Relaxed structures from a DFT study of these cases:
- a layer of atomic O on the Al/Sc-terminated Al3Sc(111) surface; 10.3 O atoms/nm²
- subsurface interstitial O under the Al/Sc-terminated Al3Sc(111) surface
- inward diffusion of O at the Al/Sc-terminated Al3Sc(111) surface
- outward diffusion of O at the Al/Sc-terminated Al3Sc(111) surface
- the transition state for diffusion of O into the Al/Sc-terminated Al3Sc(111) surface

They can include metastable forms, forms that only their symmetry keeps from distorting, and reference structures, such as a clean host or a free molecule. Many lattices were held, and may come from another functional. Learned potentials proposed many of the starting structures, and made any amorphous part.

A slab (54 Al, 9 O and 18 Sc atoms), relaxed in rev-vdW-DF2 with the first 24 atoms held:
81
Lattice="10.0212 0 0 -5.0106 8.6786 0 0 0 25.3" pbc="T T F"
Sc 3.34 0 5.5
Al 8.351 0 5.5
Al 0.835 1.446 5.5
Al 5.846 1.446 5.5
Sc -1.67 2.893 5.5
Al 3.34 2.893 5.5
Al 0.835 4.339 5.5
Al 5.846 4.339 5.5
Al -1.67 5.786 5.5
Sc 3.34 5.786 5.5
Al -4.176 7.232 5.5
Al 0.835 7.232 5.5
Al 1.67 0 7.862
Sc 6.681 0 7.862
Al -0.835 1.446 7.862
Al 4.176 1.446 7.862
Sc 1.67 2.893 7.862
Al 6.681 2.893 7.862
Al -0.835 4.339 7.862
Al 4.175 4.339 7.862
Sc -3.34 5.786 7.862
Al 1.67 5.786 7.862
Al -0.835 7.232 7.862
Al 4.175 7.232 7.862
Al 5.01 0.004 10.235
Al 7.517 1.445 10.239
Al 2.501 1.455 10.237
Al 0.011 2.892 10.239
Sc 5.016 2.899 10.245
Al -2.501 4.338 10.226
Al 2.509 4.347 10.227
Sc 0.003 5.789 10.249
Al 5.023 5.793 10.238
Al -2.508 7.231 10.238
Al 2.502 7.248 10.24
Sc 0.001 0.003 10.257
Sc 3.315 0.005 12.602
Al 8.335 0.009 12.639
Al 0.838 1.438 12.647
Al 5.837 1.439 12.604
Sc -1.648 2.868 12.603
Al 3.337 2.909 12.587
Al 0.847 4.347 12.591
Al 5.859 4.34 12.594
Al -1.671 5.779 12.6
Sc 3.359 5.83 12.598
Al -4.167 7.233 12.638
Al 0.819 7.251 12.607
Al 4.115 1.489 14.908
Al 6.716 2.862 14.915
Al -0.798 4.307 14.903
Al 4.198 4.371 14.88
Al 1.691 5.842 14.89
Al -0.907 7.22 14.909
Sc 1.724 3.008 15.012
Sc 6.717 5.681 15.015
Sc 6.558 0.025 15.063
Al -0.785 1.432 15.196
Al 4.183 7.276 15.211
Al -3.372 8.664 15.19
O -3.109 8.637 17.1
Al -2.319 4.209 17.338
Al 2.508 4.507 17.326
Sc -0.016 5.808 17.296
Al 4.851 0.022 17.357
Al 7.604 1.421 17.443
Al 0.025 2.937 17.407
Sc 5.058 2.931 17.368
Al 5.033 5.873 17.403
Al 2.521 7.412 17.427
Al 2.382 1.664 17.524
Al -2.582 6.961 17.668
O 4.018 1.404 18.209
O 4.116 4.524 18.17
O 1.812 5.948 18.198
O 6.851 2.859 18.269
O -0.945 7.349 18.279
Sc 0.107 0.019 18.391
O 8.135 0.056 18.559
O 0.928 1.835 18.632
O 5.918 6.861 18.682

A slab (54 Al, 9 O and 18 Sc atoms), relaxed in rev-vdW-DF2 with the first 24 atoms held:
81
Lattice="10.0212 0 0 -5.0106 8.6786 0 0 0 25.3" pbc="T T F"
Sc 3.34 0 5.5
Al 8.351 0 5.5
Al 0.835 1.446 5.5
Al 5.846 1.446 5.5
Sc -1.67 2.893 5.5
Al 3.34 2.893 5.5
Al 0.835 4.339 5.5
Al 5.846 4.339 5.5
Al -1.67 5.786 5.5
Sc 3.34 5.786 5.5
Al -4.176 7.232 5.5
Al 0.835 7.232 5.5
Al 1.67 0 7.862
Sc 6.681 0 7.862
Al -0.835 1.446 7.862
Al 4.176 1.446 7.862
Sc 1.67 2.893 7.862
Al 6.681 2.893 7.862
Al -0.835 4.339 7.862
Al 4.175 4.339 7.862
Sc -3.34 5.786 7.862
Al 1.67 5.786 7.862
Al -0.835 7.232 7.862
Al 4.175 7.232 7.862
Al 5.008 0.004 10.231
Al 7.519 1.441 10.238
Al 2.5 1.452 10.239
Al 0.012 2.89 10.239
Sc 5.014 2.899 10.238
Al -2.499 4.337 10.223
Al 2.513 4.351 10.226
Sc 0.005 5.789 10.239
Al 5.024 5.794 10.237
Al -2.509 7.232 10.24
Al 2.504 7.249 10.238
Sc 0 0 10.274
Sc 3.299 0.013 12.625
Al 5.839 1.438 12.584
Sc -1.645 2.868 12.604
Al 3.338 2.917 12.57
Al 5.867 4.335 12.587
Al 0.851 4.353 12.578
Al -1.672 5.777 12.58
Sc 3.364 5.829 12.608
Al 0.822 7.253 12.585
Al 8.349 0.009 12.67
Al 0.834 1.442 12.666
Al -4.173 7.237 12.669
Al 4.152 1.496 14.879
Al 6.688 2.854 14.887
Al -0.773 4.304 14.89
Al 4.225 4.364 14.882
Al 1.672 5.834 14.878
Al -0.872 7.194 14.875
Sc 6.507 0.009 15.034
Sc 1.765 3.039 14.995
Sc -3.256 5.646 15.013
Al -0.87 1.522 15.193
Al 4.101 7.174 15.23
Al -3.197 8.65 15.274
O 0.026 0.004 15.858
Al 4.822 0.008 17.319
Al -2.323 4.18 17.301
Sc -0.01 5.789 17.309
Al 7.516 1.398 17.4
Al 2.416 1.583 17.382
Sc 5.035 2.92 17.386
Al 0.061 2.96 17.385
Al 2.53 4.486 17.352
Al 5.075 5.824 17.369
Al 2.452 7.377 17.396
Al -2.568 7.046 17.452
Sc 0.03 0.011 18.073
O 4.007 1.38 18.196
O 4.145 4.533 18.2
O 1.81 5.917 18.216
O -0.979 7.327 18.23
O 6.85 2.85 18.253
O 8.097 0.038 18.482
O 0.958 1.717 18.473
O 5.964 6.97 18.503
